Relaxed structures from a DFT study of Al on Ga's site at the threading screw (c-type) dislocation in GaN (P63mc)

They can include metastable forms and reference structures, such as a clean host or a free molecule. Learned potentials proposed many of the starting structures, and made any amorphous part.

The defect in the dipole's cell (AlGa335N336, charge -1), relaxed in r2SCAN:
672
Lattice="17.5781 -19.2567 2.5678 20.6375 19.2567 -2.5087 0 0 10.3674" pbc="T T T"
N 15.379 13.302 -1.39
N 16.967 10.536 -1.337
N 23.315 10.558 -1.302
N 24.896 13.326 -1.291
N 20.139 10.552 -1.242
N 18.546 13.313 -1.188
N 21.722 13.322 -1.16
N 23.292 16.092 -0.99
Ga 13.75 8.7 -0.916
Ga 26.522 8.723 -0.887
N 20.115 16.083 -0.947
Ga 15.346 11.454 -0.799
Ga 15.344 5.95 -0.657
Ga 24.927 5.974 -0.676
Ga 16.942 8.703 -0.682
Ga 23.332 8.722 -0.666
Ga 24.926 11.473 -0.731
Ga 20.136 8.717 -0.596
Ga 18.536 11.46 -0.617
Ga 21.733 11.468 -0.596
Ga 16.934 14.209 -0.572
Ga 18.541 5.963 -0.507
Ga 21.733 5.977 -0.51
Ga 20.127 14.212 -0.459
Ga 23.322 14.22 -0.509
N 4.248 3.241 -0.252
Ga 16.955 3.213 -0.325
Ga 20.147 3.225 -0.275
Ga 23.332 3.243 -0.343
Ga 18.515 16.956 -0.24
Ga 21.703 16.964 -0.225
Ga 12.198 0.461 0.023
Ga 15.385 0.467 -0.006
Ga 18.569 0.471 0.007
Ga 21.739 0.485 0.018
Ga 24.883 0.525 -0.007
N 32.812 3.21 -0.001
N 7.494 3.231 0.056
N 9.263 0.385 0.233
Ga 2.633 2.288 0.23
Ga 23.386 -2.258 0.387
Ga 5.827 2.286 0.351
Ga 34.458 2.259 0.381
N 28.25 -3.168 0.49
Ga 13.826 -2.285 0.483
N 9.052 5.952 0.501
N 31.23 5.962 0.473
Ga 26.565 -2.232 0.622
Ga 31.255 2.238 0.641
N 29.583 3.206 0.643
N 10.62 8.706 0.696
N 29.655 8.727 0.734
Ga 24.982 -5.013 0.787
N 8.948 -3.148 0.776
N 10.738 3.216 0.804
Ga 32.87 5.013 0.847
N 7.43 -5.929 0.919
Ga 12.243 -5.025 0.908
Ga 10.634 -2.245 0.938
Ga 9.051 2.385 0.868
Ga 7.394 5.032 0.87
N 28.065 5.963 0.929
N 12.222 5.946 0.971
N 13.793 8.699 1.04
Ga 10.649 -7.775 1.14
Ga 26.569 -7.78 1.082
N 31.378 -3.165 1.149
Ga 8.986 7.78 1.149
N 26.486 8.729 1.069
Ga 28.152 -4.997 1.19
N 15.392 11.442 1.155
N 24.9 11.495 1.224
N 5.813 -3.166 1.315
N 26.489 3.174 1.293
Ga 29.714 5.017 1.311
N 15.372 5.921 1.3
N 24.902 5.955 1.279
N 16.965 8.688 1.272
N 23.315 8.72 1.288
N 18.554 11.464 1.336
Ga 29.74 -7.788 1.447
Ga 9.063 -4.987 1.362
N 13.803 3.137 1.439
Ga 10.583 5.024 1.389
N 18.552 5.934 1.448
N 21.73 5.948 1.445
N 20.139 8.707 1.357
N 21.726 11.479 1.357
N 16.977 14.225 1.382
N 23.309 14.251 1.446
Ga 7.478 -7.774 1.498
N 34.518 -3.17 1.519
Ga 29.734 -2.201 1.539
Ga 12.164 7.787 1.537
Ga 28.115 7.799 1.545
N 20.139 14.236 1.494
N 16.974 3.166 1.632
N 23.333 3.184 1.614
Ga 13.756 10.537 1.648
Ga 31.327 -5.033 1.685
N 7.163 -0.373 1.663
N 28.242 0.36 1.722
N 20.155 3.179 1.681
Ga 26.523 10.563 1.716
N 18.548 16.993 1.713
N 21.713 17.001 1.73
Ga 5.877 -5.033 1.784
N 4.164 -0.391 1.805
Ga 28.121 2.301 1.833
Ga 26.53 5.049 1.807
Ga 15.347 7.783 1.84
Ga 24.931 7.807 1.849
Ga 15.369 13.257 1.841
Ga 7.397 -2.255 1.889
N 1.023 -0.41 1.853
N 32.876 -0.376 1.867
N 36.066 -0.412 1.921
Ga 13.751 5.027 1.869
Ga 16.951 10.527 1.893
Ga 23.335 10.558 1.927
Ga 24.929 13.316 1.936
N 29.531 -0.282 2.05
N 12.251 0.287 1.978
N 15.414 0.394 1.95
N 18.59 0.418 1.963
N 21.776 0.426 1.975
N 24.979 0.419 1.958
Ga 18.545 7.791 1.998
Ga 21.739 7.804 2.002
Ga 20.14 10.547 1.989
Ga 18.542 13.287 2.041
Ga 12.231 2.218 2.055
Ga 16.95 5.041 2.099
Ga 23.338 5.06 2.085
Ga 21.734 13.301 2.069
N 18.61 -16.023 2.249
Ga 4.249 -2.281 2.187
Ga 32.901 -2.293 2.152
N 2.619 2.351 2.187
Ga 20.145 5.051 2.164
Ga 23.322 16.056 2.236
N 15.398 -16.031 2.303
N 17.018 -2.337 2.28
N 20.21 -2.325 2.264
N 23.415 -2.319 2.346
Ga 8.806 0.344 2.309
Ga 15.382 2.288 2.319
Ga 24.947 2.321 2.278
N 34.446 2.341 2.341
N 5.804 2.38 2.301
Ga 20.127 16.041 2.281
N 13.838 -2.363 2.434
Ga 18.565 2.3 2.399
Ga 21.754 2.31 2.398
N 17.001 -13.29 2.501
N 20.212 -13.284 2.509
N 18.615 -5.071 2.486
N 21.814 -5.061 2.536
N 18.609 -10.549 2.605
N 17.011 -7.814 2.63
N 20.214 -7.806 2.617
N 15.42 -5.082 2.584
N 26.648 -2.335 2.601
Ga 2.601 0.461 2.588
Ga 5.717 0.474 2.583
N 31.234 2.421 2.631
N 13.79 -13.294 2.652
N 23.425 -13.288 2.69
N 15.403 -10.554 2.683
N 21.816 -10.544 2.684
N 25.012 -5.047 2.743
Ga 17.006 -0.453 2.702
Ga 20.184 -0.444 2.705
Ga 23.375 -0.427 2.733
Ga 34.479 0.44 2.687
Ga 31.363 0.543 2.685
Ga 37.654 0.452 2.666
Ga 17.015 -16.975 2.8
N 13.813 -7.818 2.794
N 23.415 -7.798 2.757
Ga 13.846 -0.461 2.755
Ga 26.582 -0.421 2.757
N 8.962 2.27 2.823
N 7.423 5.061 2.824
N 32.848 5.077 2.803
N 12.199 -10.541 2.908
N 25.017 -10.548 2.916
N 12.232 -5.093 2.86
N 10.68 -2.423 2.897
N 26.603 -7.795 3.038
Ga 18.618 -3.201 2.98
Ga 21.806 -3.187 3.017
Ga 4.202 3.212 2.974
Ga 15.416 -14.23 3.123
Ga 18.607 -14.222 3.058
Ga 21.794 -14.22 3.145
N 10.609 -7.774 3.097
N 28.203 -5.06 3.149
Ga 15.445 -3.212 3.068
Ga 10.718 -0.536 3.107
N 9.032 7.769 3.107
Ga 17.016 -11.473 3.236
Ga 20.203 -11.466 3.239
Ga 17.029 -5.962 3.204
Ga 20.211 -5.95 3.183
Ga 25.005 -3.162 3.193
Ga 32.874 3.196 3.222
Ga 15.43 -8.722 3.341
Ga 18.615 -8.713 3.256
Ga 21.799 -8.706 3.323
Ga 23.393 -5.939 3.313
N 9.01 -4.994 3.323
Ga 7.377 3.18 3.268
N 29.632 5.033 3.271
Ga 13.827 -11.474 3.386
Ga 23.385 -11.467 3.402
N 29.786 -7.797 3.404
Ga 13.853 -5.976 3.383
Ga 12.302 -3.242 3.364
N 10.628 4.974 3.351
Ga 24.976 -8.709 3.539
N 7.433 -7.757 3.455
N 29.931 -2.48 3.482
N 12.205 7.755 3.495
N 28.068 7.793 3.502
Ga 12.239 -8.708 3.569
Ga 26.559 -5.948 3.609
N 31.417 -5.086 3.635
N 13.791 10.53 3.604
Ga 10.65 -11.472 3.679
Ga 10.655 -5.937 3.726
N 5.845 -4.982 3.742
Ga 28.194 -3.231 3.713
Ga 8.98 5.927 3.725
Ga 31.289 5.942 3.698
N 26.488 10.563 3.671
N 7.428 -2.173 3.848
N 27.951 2.257 3.787
N 13.797 4.987 3.826
N 26.461 5.038 3.762
N 15.378 7.765 3.796
N 24.897 7.8 3.804
N 16.966 10.536 3.846
N 15.379 13.302 3.794
Ga 9.063 -8.699 3.9
Ga 28.151 -8.712 3.87
Ga 29.628 3.209 3.876
Ga 10.573 8.701 3.923
N 20.139 10.552 3.942
N 23.314 10.561 3.881
N 24.896 13.327 3.892
Ga 29.749 -5.967 4.036
Ga 9.08 -3.167 3.98
N 12.244 2.177 3.999
Ga 10.568 3.139 3.998
N 23.306 5.04 4.039
N 18.554 7.78 3.951
N 21.725 7.795 3.955
Ga 29.702 8.716 3.962
N 18.546 13.313 3.996
N 21.722 13.323 4.024
Ga 7.478 -5.933 4.146
N 32.987 -2.268 4.1
N 4.254 -2.234 4.143
Ga 29.725 -0.698 4.126
N 16.968 5.013 4.053
N 20.14 5.028 4.117
N 24.873 2.285 4.231
Ga 12.155 5.932 4.198
Ga 28.105 5.968 4.157
N 20.115 16.083 4.237
N 23.292 16.092 4.193
N 15.385 2.247 4.272
Ga 13.75 8.7 4.268
Ga 26.522 8.726 4.296
Ga 31.39 -3.303 4.4
N 18.56 2.265 4.353
N 21.728 2.276 4.351
Ga 15.346 11.454 4.385
Ga 5.896 -3.177 4.54
N 2.644 0.501 4.541
N 5.848 0.534 4.516
Ga 15.344 5.95 4.527
Ga 24.925 5.983 4.509
Ga 16.941 8.704 4.502
Ga 23.331 8.725 4.518
Ga 24.926 11.474 4.452
N 31.307 0.405 4.638
N 34.494 0.481 4.641
N 37.672 0.49 4.62
Ga 26.505 3.255 4.567
Ga 20.136 8.717 4.588
Ga 18.536 11.46 4.566
Ga 21.732 11.469 4.588
Ga 16.934 14.21 4.612
Ga 34.522 -3.229 4.745
N 13.778 -0.51 4.711
N 16.979 -0.491 4.657
N 20.16 -0.482 4.659
N 23.316 -0.476 4.687
N 26.401 -0.475 4.718
Ga 13.744 3.199 4.662
Ga 18.541 5.964 4.677
Ga 21.733 5.978 4.673
Ga 20.127 14.212 4.725
Ga 23.322 14.221 4.675
N 17.006 -16.918 4.757
Ga 23.325 3.244 4.842
N 18.603 -3.227 4.935
Ga 7.506 -0.405 4.902
Ga 28.008 0.518 4.93
N 4.248 3.241 4.931
Ga 16.954 3.213 4.859
Ga 20.144 3.225 4.909
Ga 18.515 16.956 4.944
N 18.605 -14.175 5.013
N 15.395 -3.234 5.024
N 21.809 -3.22 4.974
Ga 4.257 -0.45 5.039
Ga 21.703 16.964 4.959
N 15.406 -14.182 5.079
N 21.802 -14.166 5.099
N 20.215 -5.963 5.138
Ga 1.056 -0.462 5.082
Ga 32.891 -0.505 5.079
Ga 36.084 -0.475 5.147
N 10.465 -0.407 5.089
N 17.007 -11.443 5.19
N 20.21 -11.437 5.192
N 18.612 -8.703 5.21
N 17.008 -5.968 5.158
N 25.02 -3.214 5.154
Ga 12.198 0.461 5.206
Ga 15.385 0.467 5.178
Ga 18.568 0.471 5.191
Ga 21.739 0.484 5.201
Ga 24.88 0.521 5.181
N 7.494 3.231 5.239
N 32.81 3.209 5.184
N 13.805 -11.445 5.341
N 15.406 -8.706 5.295
N 21.818 -8.702 5.278
N 13.798 -5.965 5.34
N 23.423 -5.96 5.27
N 12.168 -3.208 5.328
N 23.412 -11.447 5.356
N 9.263 0.385 5.417
Ga 2.632 2.288 5.414
Ga 15.416 -16.062 5.53
Ga 18.601 -16.051 5.477
N 12.2 -8.704 5.526
N 25.018 -8.714 5.496
Ga 17.009 -2.284 5.509
Ga 20.197 -2.278 5.492
Ga 5.827 2.286 5.535
N 10.608 -11.465 5.636
N 26.622 -5.954 5.568
Ga 23.385 -2.26 5.571
Ga 34.457 2.259 5.565
Ga 17.012 -13.304 5.73
Ga 20.195 -13.296 5.738
N 10.591 -5.937 5.685
Ga 18.612 -5.035 5.716
N 28.251 -3.168 5.674
Ga 13.826 -2.284 5.666
N 9.052 5.952 5.684
N 31.227 5.962 5.657
Ga 18.608 -10.545 5.836
N 28.199 -8.725 5.828
Ga 20.206 -7.786 5.847
Ga 15.427 -5.039 5.815
Ga 21.8 -5.026 5.765
Ga 26.565 -2.234 5.805
Ga 31.25 2.239 5.827
N 29.575 3.204 5.825
Ga 13.831 -13.304 5.878
Ga 23.378 -13.301 5.916
Ga 15.424 -10.549 5.913
Ga 21.794 -10.542 5.913
N 9.02 -8.702 5.857
Ga 17.019 -7.792 5.86
N 10.62 8.706 5.88
N 29.655 8.726 5.919
Ga 13.833 -7.793 6.025
Ga 23.392 -7.783 5.985
N 29.792 -5.952 5.993
Ga 24.982 -5.013 5.971
N 8.948 -3.148 5.959
N 10.738 3.216 5.988
Ga 32.869 5.013 6.031
Ga 24.98 -10.551 6.144
Ga 12.238 -10.548 6.135
N 7.43 -5.928 6.103
Ga 12.243 -5.024 6.091
Ga 10.634 -2.245 6.121
Ga 9.051 2.385 6.051
Ga 7.394 5.032 6.054
N 28.06 5.959 6.115
N 12.222 5.946 6.155
N 13.793 8.699 6.224
Ga 10.65 -7.773 6.324
Ga 26.569 -7.78 6.266
N 31.377 -3.164 6.333
Ga 8.986 7.78 6.333
N 26.486 8.729 6.252
N 15.391 11.442 6.338
Ga 28.152 -4.996 6.374
N 24.9 11.494 6.407
Ga 9.063 -4.986 6.546
N 5.813 -3.166 6.499
N 26.493 3.173 6.519
Ga 29.71 5.014 6.494
N 15.372 5.921 6.484
N 24.907 5.951 6.467
N 16.965 8.688 6.456
N 20.139 8.707 6.541
N 23.315 8.719 6.473
N 18.554 11.464 6.52
N 21.727 11.479 6.541
Ga 29.74 -7.788 6.631
N 13.802 3.137 6.623
Ga 10.583 5.024 6.573
N 18.552 5.934 6.632
N 21.73 5.948 6.628
N 16.977 14.225 6.566
N 23.309 14.251 6.629
Ga 7.478 -7.773 6.681
N 34.518 -3.17 6.703
Ga 29.733 -2.199 6.724
Ga 12.164 7.787 6.72
Ga 28.114 7.796 6.728
N 20.139 14.236 6.678
N 7.163 -0.373 6.847
N 16.974 3.166 6.816
N 23.333 3.182 6.8
Ga 13.756 10.537 6.831
Ga 31.326 -5.032 6.869
N 28.244 0.366 6.914
N 20.154 3.179 6.865
Ga 26.523 10.562 6.9
N 18.548 16.993 6.897
N 21.713 17.001 6.913
Ga 5.877 -5.033 6.968
N 1.022 -0.41 7.037
N 4.164 -0.391 6.989
Ga 28.123 2.3 7.039
Ga 26.53 5.047 7.014
Ga 15.347 7.783 7.024
Ga 24.932 7.806 7.033
Ga 15.369 13.258 7.025
Ga 7.397 -2.254 7.072
N 32.875 -0.375 7.051
N 36.066 -0.412 7.105
N 15.414 0.394 7.134
N 18.589 0.418 7.147
N 24.976 0.419 7.146
Ga 13.751 5.027 7.052
Ga 16.951 10.527 7.077
Ga 23.335 10.557 7.111
Ga 24.929 13.316 7.12
N 29.533 -0.28 7.237
N 12.251 0.287 7.162
N 21.774 0.426 7.158
Ga 12.231 2.218 7.239
Ga 18.545 7.791 7.182
Ga 21.739 7.804 7.186
Ga 20.14 10.546 7.172
Ga 18.542 13.287 7.225
Ga 32.901 -2.292 7.336
Ga 16.95 5.041 7.282
Ga 20.145 5.051 7.348
Ga 23.337 5.059 7.269
Ga 21.734 13.301 7.253
N 18.61 -16.023 7.433
Ga 4.249 -2.28 7.371
N 20.21 -2.326 7.448
N 2.619 2.351 7.37
Ga 23.322 16.056 7.42
N 15.397 -16.031 7.487
N 17.018 -2.337 7.464
N 23.414 -2.32 7.53
Ga 8.806 0.344 7.492
Ga 15.382 2.288 7.502
Ga 24.943 2.319 7.472
N 34.444 2.342 7.525
N 5.804 2.38 7.484
Ga 20.127 16.041 7.465
N 13.838 -2.364 7.618
Ga 18.564 2.3 7.583
Ga 21.752 2.309 7.581
N 17.001 -13.29 7.685
N 20.212 -13.284 7.693
N 18.615 -5.071 7.67
N 21.814 -5.061 7.72
N 13.789 -13.294 7.835
N 18.609 -10.549 7.789
N 17.011 -7.814 7.814
N 20.214 -7.806 7.801
N 15.42 -5.082 7.768
N 26.648 -2.337 7.784
Ga 2.601 0.461 7.772
Ga 5.717 0.474 7.767
Ga 37.654 0.452 7.85
N 31.228 2.422 7.817
N 23.425 -13.288 7.874
N 15.403 -10.554 7.867
N 21.816 -10.545 7.867
N 23.415 -7.798 7.94
N 25.012 -5.047 7.927
Ga 13.846 -0.461 7.939
Ga 17.006 -0.453 7.886
Ga 20.183 -0.444 7.889
Ga 23.372 -0.429 7.917
Ga 26.578 -0.425 7.941
Ga 34.479 0.441 7.871
Ga 31.363 0.544 7.87
Ga 17.015 -16.975 7.984
N 13.812 -7.818 7.978
N 12.232 -5.093 8.044
N 8.962 2.27 8.007
N 7.423 5.061 8.008
N 32.847 5.077 7.987
N 12.199 -10.541 8.092
N 25.017 -10.548 8.1
N 10.68 -2.423 8.081
Ga 18.607 -14.222 8.242
N 26.603 -7.795 8.222
Ga 18.617 -3.201 8.163
Ga 21.805 -3.187 8.201
Ga 4.202 3.213 8.158
Ga 15.416 -14.23 8.307
Ga 21.794 -14.22 8.329
N 10.609 -7.775 8.281
N 28.203 -5.06 8.333
Ga 15.445 -3.212 8.252
Ga 10.718 -0.536 8.291
N 9.032 7.769 8.291
Ga 17.016 -11.473 8.42
Ga 20.202 -11.466 8.423
Ga 18.615 -8.713 8.44
Ga 17.028 -5.962 8.388
Ga 20.21 -5.951 8.367
Ga 25.004 -3.163 8.377
Ga 32.87 3.196 8.405
Ga 15.43 -8.722 8.525
Ga 21.799 -8.706 8.507
Ga 23.393 -5.94 8.497
N 9.01 -4.994 8.507
Ga 12.302 -3.242 8.548
Ga 7.377 3.18 8.452
N 10.628 4.974 8.534
N 29.63 5.033 8.454
Ga 13.826 -11.474 8.569
Ga 23.385 -11.467 8.585
N 7.433 -7.757 8.639
N 29.786 -7.797 8.588
Ga 13.853 -5.976 8.567
Ga 24.976 -8.709 8.723
N 29.93 -2.477 8.668
N 12.205 7.755 8.679
N 28.063 7.785 8.685
Ga 12.239 -8.709 8.753
Ga 26.559 -5.948 8.793
N 31.416 -5.085 8.818
N 13.791 10.53 8.787
Ga 10.649 -11.473 8.863
Ga 10.655 -5.937 8.91
N 5.845 -4.982 8.926
Ga 28.194 -3.231 8.898
Ga 8.98 5.927 8.909
Ga 31.287 5.941 8.882
N 26.488 10.56 8.855
N 7.428 -2.173 9.031
N 27.916 2.288 8.999
N 13.797 4.987 9.01
N 26.461 4.987 8.979
N 15.378 7.765 8.98
N 24.899 7.792 8.987
Ga 9.063 -8.7 9.084
Ga 28.151 -8.712 9.054
Ga 29.614 3.213 9.067
N 18.554 7.78 9.135
N 21.726 7.794 9.139
Ga 10.573 8.701 9.107
Ga 29.699 8.712 9.145
Ga 29.75 -5.967 9.219
Ga 9.08 -3.167 9.164
N 12.245 2.176 9.183
Ga 10.568 3.139 9.182
N 16.968 5.012 9.237
N 23.304 5.039 9.221
Ga 7.478 -5.933 9.33
N 32.987 -2.268 9.284
N 4.254 -2.234 9.327
Ga 29.723 -0.693 9.312
N 20.14 5.027 9.301
Ga 28.098 5.958 9.342
N 24.905 2.308 9.426
Ga 12.155 5.933 9.382
N 15.386 2.247 9.456
N 18.562 2.265 9.537
N 21.733 2.276 9.535
Ga 31.389 -3.302 9.583
Ga 5.896 -3.177 9.724
N 2.644 0.501 9.725
N 5.848 0.534 9.7
N 16.979 -0.491 9.84
N 20.16 -0.481 9.843
N 31.309 0.407 9.824
N 34.494 0.481 9.824
N 37.672 0.491 9.804
Ga 13.745 3.199 9.845
Al 26.492 3.239 9.756
N 17.006 -16.918 9.941
Ga 34.522 -3.229 9.929
N 13.778 -0.51 9.895
N 23.318 -0.472 9.87
N 26.399 -0.478 9.899
N 18.603 -3.226 10.119
Ga 7.506 -0.405 10.085
Ga 28.001 0.524 10.107
N 18.605 -14.175 10.196
N 15.396 -3.234 10.208
N 21.81 -3.219 10.158
Ga 4.257 -0.45 10.223
N 15.405 -14.182 10.262
N 21.802 -14.166 10.283
N 17.008 -5.968 10.342
N 20.216 -5.962 10.322
N 25.02 -3.214 10.338
Ga 1.056 -0.462 10.265
Ga 32.892 -0.505 10.263
Ga 36.084 -0.475 10.33
N 10.465 -0.407 10.272
N 17.007 -11.443 10.373
N 20.21 -11.437 10.376
N 18.612 -8.703 10.394
N 13.805 -11.445 10.524
N 23.412 -11.447 10.54
N 15.406 -8.706 10.479
N 21.817 -8.702 10.461
N 13.797 -5.965 10.524
N 23.423 -5.96 10.454
N 12.168 -3.208 10.511
Ga 15.415 -16.062 10.713
Ga 18.601 -16.051 10.661
N 12.199 -8.704 10.709
N 25.018 -8.714 10.68
Ga 17.009 -2.284 10.693
Ga 20.197 -2.277 10.675
N 10.607 -11.466 10.82
N 26.622 -5.954 10.752
Ga 17.011 -13.304 10.914
Ga 20.195 -13.296 10.922
N 10.591 -5.938 10.869
Ga 18.613 -5.034 10.899
Ga 21.801 -5.026 10.949
Ga 18.608 -10.545 11.019
N 9.019 -8.705 11.041
N 28.199 -8.725 11.012
Ga 17.019 -7.792 11.044
Ga 20.206 -7.786 11.031
Ga 15.427 -5.039 10.998
Ga 13.83 -13.304 11.062
Ga 23.378 -13.301 11.1
Ga 15.423 -10.549 11.096
Ga 21.794 -10.541 11.096
Ga 13.833 -7.793 11.208
Ga 23.392 -7.783 11.169
N 29.792 -5.952 11.176
Ga 24.98 -10.551 11.328
Ga 12.237 -10.548 11.319
